Relaxed surfaces of Cs2SbAgCl6 (Fm-3m)

Miller indices refer to the conventional cell with roughly a = 10.6 Å. A slab's termination, or an adsorbate's site, needn't be the most stable one. Unless it was free, the lattice is the bulk crystal's, which may come from another functional.

A (111) slab (6 Ag, 36 Cl, 12 Cs and 6 Sb atoms), relaxed in r2SCAN:
60
Lattice="7.5742 0 0 0 13.1189 0 0 0 34.9329" pbc="T T F"
Cl 0 1.656 8.879
Ag 0 4.007 9.316
Cl 1.911 5.59 9.589
Cl 5.664 5.59 9.589
Cl 1.845 11.819 9.848
Cl 5.729 11.819 9.848
Cs 3.787 2.041 9.937
Cs 0 8.725 9.892
Cl 3.787 8.75 9.877
Sb 0 12.979 11.084
Sb 3.787 6.651 11.236
Cl 1.885 1.129 12.745
Cl 5.689 1.129 12.745
Cl 3.787 4.385 12.82
Cl 1.91 7.657 12.798
Cl 5.664 7.657 12.798
Cl 0 11.031 12.784
Cs 3.787 11.018 12.857
Cs 0 4.336 13.061
Ag 3.787 2.163 14.312
Ag 0 8.767 14.38
Cs 0 0.041 15.842
Cl 0 6.543 15.923
Cs 3.787 6.542 15.913
Cl 1.904 9.873 15.912
Cl 5.67 9.873 15.912
Cl 3.787 0 15.969
Cl 1.884 3.275 15.956
Cl 5.69 3.275 15.956
Sb 0 4.373 17.466
Sb 3.787 10.932 17.466
Cl 0 2.203 19.01
Cs 3.787 2.204 19.02
Cl 1.884 5.471 18.977
Cl 5.69 5.471 18.977
Cl 3.787 8.746 18.964
Cl 1.904 11.992 19.021
Cl 5.67 11.992 19.021
Cs 0 8.705 19.091
Ag 3.787 6.583 20.621
Ag 0 13.098 20.553
Cs 0 4.41 21.872
Cl 1.91 1.089 22.135
Cl 5.664 1.089 22.135
Cl 3.787 4.361 22.113
Cl 0 10.834 22.149
Cs 3.787 10.847 22.076
Cl 1.885 7.617 22.188
Cl 5.689 7.617 22.188
Sb 3.787 2.095 23.697
Sb 0 8.886 23.849
Cs 0 0.021 25.041
Cs 3.787 6.705 24.996
Cl 1.845 10.046 25.085
Cl 5.729 10.046 25.085
Cl 3.787 13.115 25.056
Cl 1.911 3.156 25.343
Cl 5.664 3.156 25.343
Ag 0 4.739 25.617
Cl 0 7.09 26.054

A (111) slab (3 Ag, 18 Cl, 6 Cs and 3 Sb atoms), relaxed in r2SCAN with the first 15 atoms held:
30
Lattice="7.5742 0 0 -3.7871 6.5594 0 0 0 33.3868" pbc="T T F"
Cl 1.877 1.084 12.815
Cl 5.697 1.084 12.815
Cs 0 4.373 12.828
Cl 3.787 4.392 12.815
Ag 3.787 2.186 14.374
Cs 0 0 15.92
Cl -1.877 3.289 15.934
Cl 1.877 3.289 15.934
Cl 0 6.54 15.934
Sb 0 4.373 17.466
Cl 0 2.206 18.999
Cs 3.787 2.186 19.013
Cl -1.877 5.457 18.999
Cl 1.877 5.457 18.999
Ag 0 0 20.559
Ag 0 4.373 8.999
Cl 0 1.997 9.504
Cl -2.057 5.561 9.504
Cl 2.057 5.561 9.504
Cs 3.787 2.186 9.942
Sb 0 0 11.351
Cl 1.892 1.092 22.01
Cl 5.682 1.092 22.01
Cl 3.787 4.375 22.01
Cs 0 4.373 22.229
Sb 3.787 2.186 23.746
Cs 0 0 24.893
Cl 3.787 0.078 25.111
Cl 1.961 3.241 25.111
Cl 5.613 3.241 25.111

A (331) slab (5 Ag, 30 Cl, 10 Cs and 5 Sb atoms), relaxed in r2SCAN with the first 21 atoms held:
50
Lattice="7.5742 0 0 3.7871 16.5075 0 0 0 29.8634" pbc="T T F"
Sb 3.787 6.082 12.474
Cl 3.787 3.498 13.083
Cs 7.574 3.475 13.089
Cl 5.697 11.733 13.105
Cl 9.451 11.733 13.105
Ag 3.787 0.869 13.703
Cl 1.91 6.512 14.301
Cl 5.664 6.512 14.301
Cl 7.574 14.747 14.323
Cs 3.787 14.77 14.317
Sb 7.574 12.163 14.932
Cs 3.787 9.557 15.546
Cl 7.574 9.58 15.541
Cl 1.877 1.307 15.562
Cl 5.697 1.307 15.562
Ag 7.574 6.951 16.16
Cs 3.787 4.344 16.775
Cl 7.574 4.321 16.78
Cl 5.697 12.594 16.759
Cl 9.451 12.594 16.759
Sb 7.574 1.738 17.389
Cl 5.655 16.284 8.204
Cl 9.489 16.283 8.203
Cl 7.572 2.423 9.562
Cs 3.785 2.53 9.647
Sb 3.785 16.492 9.805
Cl 3.793 13.42 10.235
Cs 7.572 14.227 10.611
Cl 1.942 5.57 10.785
Cl 5.632 5.566 10.785
Ag 3.788 11.204 11.18
Cl 3.784 8.817 11.755
Cl 1.88 0.401 11.974
Cl 5.691 0.405 11.973
Cs 7.573 8.432 11.976
Cs 7.575 15.735 17.726
Cl 1.901 7.305 18.096
Cl 5.678 7.303 18.097
Cl 3.785 15.566 18.2
Ag 3.787 13.049 18.475
Cs 7.576 10.166 18.987
Cl 3.786 10.602 19.243
Cl 1.907 2.195 19.271
Cl 5.674 2.208 19.272
Sb 3.79 8.097 20.144
Ag 3.781 3.552 20.24
Cs 7.575 5.599 20.428
Cl 3.8 5.631 21.434
Cl 5.665 8.664 21.656
Cl 9.488 8.658 21.656

A (110) slab (3 Ag, 18 Cl, 6 Cs and 3 Sb atoms), relaxed in r2SCAN:
30
Lattice="7.5742 0 0 0 10.7115 0 0 0 27.7081" pbc="T T F"
Cl 1.867 0 8.18
Cl 5.708 0 8.18
Sb 0 0 9.804
Cl 0 2.774 9.898
Cl 0 7.938 9.898
Cs 3.787 2.415 10.242
Ag 0 5.356 10.207
Cs 3.787 8.296 10.242
Cl 1.892 0 11.948
Cl 5.682 0 11.948
Cl 1.98 5.356 11.916
Cl 5.594 5.356 11.916
Ag 3.787 0 13.854
Cs 0 2.487 13.854
Cl 3.787 2.728 13.854
Sb 3.787 5.356 13.854
Cl 3.787 7.984 13.854
Cs 0 8.225 13.854
Cl 1.892 0 15.76
Cl 5.682 0 15.76
Cl 1.98 5.356 15.792
Cl 5.594 5.356 15.792
Cs 3.787 2.415 17.466
Ag 0 5.356 17.502
Cs 3.787 8.296 17.466
Cl 0 2.774 17.81
Cl 0 7.938 17.81
Sb 0 0 17.904
Cl 1.867 0 19.528
Cl 5.708 0 19.528

A (311) slab (8 Ag, 48 Cl, 16 Cs and 8 Sb atoms), relaxed in r2SCAN with the first 22 atoms held:
80
Lattice="13.1189 0 0 4.373 14.5034 0 0 0 29.2986" pbc="T T F"
Sb 0 0 13.034
Sb 2.186 7.252 13.034
Cl 2.167 1.307 13.835
Cs 8.746 1.318 13.842
Cl 3.27 4.965 13.835
Cl 4.354 8.559 13.835
Cs 10.932 8.57 13.842
Cl 5.457 12.216 13.835
Cl 9.83 4.947 13.863
Cl 12.016 12.199 13.863
Ag 4.373 2.637 14.649
Ag 6.559 9.889 14.649
Cl 12.035 0.327 15.436
Cl 14.222 7.578 15.436
Cl 5.476 0.309 15.464
Cl 6.579 3.967 15.464
Cs 13.119 3.955 15.457
Cl 7.662 7.561 15.464
Cl 8.765 11.219 15.464
Cs 15.305 11.207 15.457
Sb 8.746 5.274 16.264
Sb 10.932 12.526 16.264
Cl 6.143 8.634 8.613
Cl 4.885 4.099 8.899
Ag 5.358 6.424 8.915
Cl 12.201 4.226 9.095
Cl 14.156 11.463 9.204
Cl 4.247 0.673 9.349
Cl 7.615 11.689 9.332
Cs 10.795 0.856 9.391
Cs 12.891 7.907 9.393
Sb 8.567 9.469 9.733
Sb 6.339 1.898 9.77
Cl 3.105 7.03 10.515
Cl 5.238 14.247 10.607
Cs 1.943 3.312 10.707
Cl 8.541 3.266 10.73
Cl 9.633 7.066 10.696
Cs 4.09 10.705 10.651
Cl 11.809 14.327 10.722
Cl 10.608 10.525 10.797
Ag 10.809 4.681 11.16
Ag 13.042 11.879 11.397
Cl 7.439 9.447 11.902
Cl 5.466 2.412 12.004
Cs 8.695 13.222 12.318
Cl 12 2.277 12.381
Cs 6.688 5.866 12.367
Cl 13.125 5.981 12.351
Cl 14.166 9.498 12.38
Cl 15.28 13.276 12.353
Cl 9.885 3.028 16.919
Cl 10.926 6.544 16.947
Cs 4.244 6.66 16.931
Cl 12.051 10.248 16.918
Cl 13.144 13.753 16.946
Cs 6.61 13.807 16.981
Cl 5.467 10.113 17.295
Cl 3.493 3.078 17.397
Ag 11.009 0.647 17.901
Ag 13.243 7.844 18.139
Cl 13.443 2.001 18.502
Cs 6.843 1.821 18.647
Cl 14.418 5.46 18.602
Cs 8.99 9.214 18.591
Cl 15.51 9.26 18.569
Cl 16.615 12.702 18.576
Cl 10.067 12.782 18.692
Cl 7.827 5.495 18.784
Sb 4.594 10.627 19.528
Sb 2.365 3.056 19.565
Cs 11.16 4.619 19.905
Cs 13.256 11.67 19.908
Cl 6.685 11.853 19.95
Cl 3.317 0.837 19.966
Cl 9.895 1.063 20.094
Cl 11.851 8.3 20.204
Ag 5.575 6.102 20.383
Cl 6.048 8.426 20.399
Cl 4.789 3.892 20.686
